Relaxed structures from a DFT study of the reaction SiHCl(g) → SiHCl* (addition to dangling bonds; the Si atom bridges the two sites) at an atom of a step's edge and the lower terrace's nearest (bare Si and bare C) on otherwise H-covered 4H-SiC(000-1) with bilayer steps

They can include metastable forms and reference structures, such as a clean host or a free molecule. Learned potentials proposed many of the starting structures, and made any amorphous part.

A slab (C80ClH71Si81), relaxed in r2SCAN+rVV10 with the first 96 atoms held:
233
Lattice="12.2996 0 0 0 21.3035 0 0 0 22.5" pbc="T T F"
H 0 0 6
H 3.075 0 6
H 6.15 0 6
H 9.225 0 6
H 1.537 2.663 6
H 4.612 2.663 6
H 7.687 2.663 6
H 10.762 2.663 6
H 0 5.326 6
H 3.075 5.326 6
H 6.15 5.326 6
H 9.225 5.326 6
H 1.537 7.989 6
H 4.612 7.989 6
H 7.687 7.989 6
H 10.762 7.989 6
H 0 10.652 6
H 3.075 10.652 6
H 6.15 10.652 6
H 9.225 10.652 6
H 1.537 13.315 6
H 4.612 13.315 6
H 7.687 13.315 6
H 10.762 13.315 6
H 0 15.978 6
H 3.075 15.978 6
H 6.15 15.978 6
H 9.225 15.978 6
H 1.537 18.641 6
H 4.612 18.641 6
H 7.687 18.641 6
H 10.762 18.641 6
Si 0 0 7.49
Si 3.075 0 7.49
Si 6.15 0 7.49
Si 9.225 0 7.49
Si 1.537 2.663 7.49
Si 4.612 2.663 7.49
Si 7.687 2.663 7.49
Si 10.762 2.663 7.49
Si 0 5.326 7.49
Si 3.075 5.326 7.49
Si 6.15 5.326 7.49
Si 9.225 5.326 7.49
Si 1.537 7.989 7.49
Si 4.612 7.989 7.49
Si 7.687 7.989 7.49
Si 10.762 7.989 7.49
Si 0 10.652 7.49
Si 3.075 10.652 7.49
Si 6.15 10.652 7.49
Si 9.225 10.652 7.49
Si 1.537 13.315 7.49
Si 4.612 13.315 7.49
Si 7.687 13.315 7.49
Si 10.762 13.315 7.49
Si 0 15.978 7.49
Si 3.075 15.978 7.49
Si 6.15 15.978 7.49
Si 9.225 15.978 7.49
Si 1.537 18.641 7.49
Si 4.612 18.641 7.49
Si 7.687 18.641 7.49
Si 10.762 18.641 7.49
C 0 1.775 8.117
C 3.075 1.775 8.117
C 6.15 1.775 8.117
C 9.225 1.775 8.117
C 1.537 4.438 8.117
C 4.612 4.438 8.117
C 7.687 4.438 8.117
C 10.762 4.438 8.117
C 0 7.101 8.117
C 3.075 7.101 8.117
C 6.15 7.101 8.117
C 9.225 7.101 8.117
C 1.537 9.764 8.117
C 4.612 9.764 8.117
C 7.687 9.764 8.117
C 10.762 9.764 8.117
C 0 12.427 8.117
C 3.075 12.427 8.117
C 6.15 12.427 8.117
C 9.225 12.427 8.117
C 1.537 15.09 8.117
C 4.612 15.09 8.117
C 7.687 15.09 8.117
C 10.762 15.09 8.117
C 0 17.753 8.117
C 3.075 17.753 8.117
C 6.15 17.753 8.117
C 9.225 17.753 8.117
C 1.537 20.416 8.117
C 4.612 20.416 8.117
C 7.687 20.416 8.117
C 10.762 20.416 8.117
Si 0.003 1.78 10.003
Si 3.079 1.784 10.003
Si 6.152 1.776 9.997
Si 9.226 1.78 10.003
Si 1.545 4.442 9.999
Si 4.626 4.449 10.027
Si 7.695 4.441 9.996
Si 10.768 4.441 9.999
Si 0.011 7.103 10
Si 3.1 7.107 10.036
Si 6.167 7.118 9.97
Si 9.242 7.108 9.983
Si 1.525 9.766 9.993
Si 4.6 9.771 9.989
Si 7.679 9.76 9.997
Si 10.755 9.759 9.999
Si 3.065 12.424 9.998
Si 6.141 12.418 10
Si 9.214 12.415 10.002
Si 12.289 12.422 9.998
Si 1.53 15.088 10.008
Si 4.606 15.087 10.009
Si 7.681 15.084 10.009
Si 10.753 15.085 10.009
Si 3.071 17.746 10.015
Si 6.146 17.745 10.015
Si 9.22 17.744 10.015
Si 12.295 17.745 10.015
Si 1.538 20.423 9.987
Si 4.612 20.422 9.987
Si 7.687 20.421 9.987
Si 10.762 20.422 9.987
C 7.71 6.23 10.55
C 1.541 0.891 10.591
C 4.615 0.89 10.59
C 7.689 0.888 10.59
C 10.764 0.89 10.591
C 6.161 3.548 10.587
C 0.006 3.557 10.591
C 3.082 3.561 10.595
C 9.23 3.557 10.592
C 1.554 6.216 10.589
C 10.772 6.217 10.579
C 3.065 8.891 10.618
C 6.132 8.882 10.601
C 9.216 8.87 10.627
C 12.292 8.874 10.63
C 1.525 11.536 10.628
C 4.6 11.535 10.63
C 7.674 11.521 10.636
C 10.752 11.529 10.631
C 3.066 14.195 10.628
C 6.142 14.189 10.63
C 9.215 14.186 10.631
C 12.29 14.193 10.628
C -0.001 19.537 10.568
C 3.074 19.536 10.568
C 6.149 19.535 10.568
C 9.224 19.535 10.568
C 4.664 6.23 10.705
C 1.532 16.865 10.664
C 4.608 16.863 10.665
C 7.682 16.861 10.665
C 10.755 16.862 10.665
H 7.77 6.225 11.643
H 1.54 0.887 11.692
H 4.617 0.888 11.691
H 7.685 0.885 11.691
H 10.763 0.884 11.692
H 6.168 3.526 11.686
H 0.007 3.561 11.692
H 3.073 3.568 11.696
H 9.226 3.561 11.694
H 1.543 6.186 11.689
H 10.766 6.203 11.678
H 0 19.583 11.662
H 3.075 19.583 11.662
H 6.149 19.583 11.662
H 9.224 19.582 11.662
Si 5.258 6.381 12.509
Si 6.025 8.763 12.479
Si 9.193 8.824 12.507
Si 3.013 8.913 12.491
Si 12.269 8.866 12.512
Si 1.505 11.53 12.518
Si 4.585 11.513 12.521
Si 7.64 11.453 12.526
Si 10.733 11.499 12.522
Si 9.198 14.145 12.52
Si 3.057 14.171 12.516
Si 6.135 14.156 12.519
Si 12.277 14.169 12.517
Si 1.523 16.837 12.565
Si 4.602 16.833 12.566
Si 7.675 16.828 12.566
Si 10.744 16.827 12.566
H 6.375 5.442 12.748
H 9.241 7.414 13.007
H 2.959 7.516 12.967
H 12.293 7.465 13.036
C 7.605 9.616 13.117
C 4.558 9.738 13.115
C 10.718 9.717 13.119
C 1.485 9.762 13.117
C 3.048 12.398 13.115
C 6.126 12.375 13.121
C 9.181 12.353 13.121
C 12.264 12.397 13.117
C 1.517 15.044 13.114
C 4.599 15.038 13.115
C 7.669 15.033 13.118
C 10.734 15.031 13.116
C 3.063 17.59 13.314
C 6.139 17.588 13.315
C 9.209 17.588 13.316
C 12.282 17.586 13.315
H 3.065 18.681 13.302
H 6.141 18.679 13.301
H 9.206 18.678 13.301
H 12.27 18.676 13.302
Cl 4.009 5.541 13.989
H 7.617 9.63 14.216
H 4.566 9.721 14.213
H 10.728 9.718 14.219
H 1.508 9.752 14.216
H 3.05 12.406 14.216
H 6.123 12.386 14.221
H 9.195 12.368 14.221
H 12.274 12.404 14.217
H 1.52 15.033 14.215
H 4.599 15.028 14.216
H 7.67 15.024 14.219
H 10.742 15.023 14.217
H 3.064 17.29 14.371
H 6.139 17.289 14.372
H 9.211 17.29 14.373
H 12.286 17.287 14.372
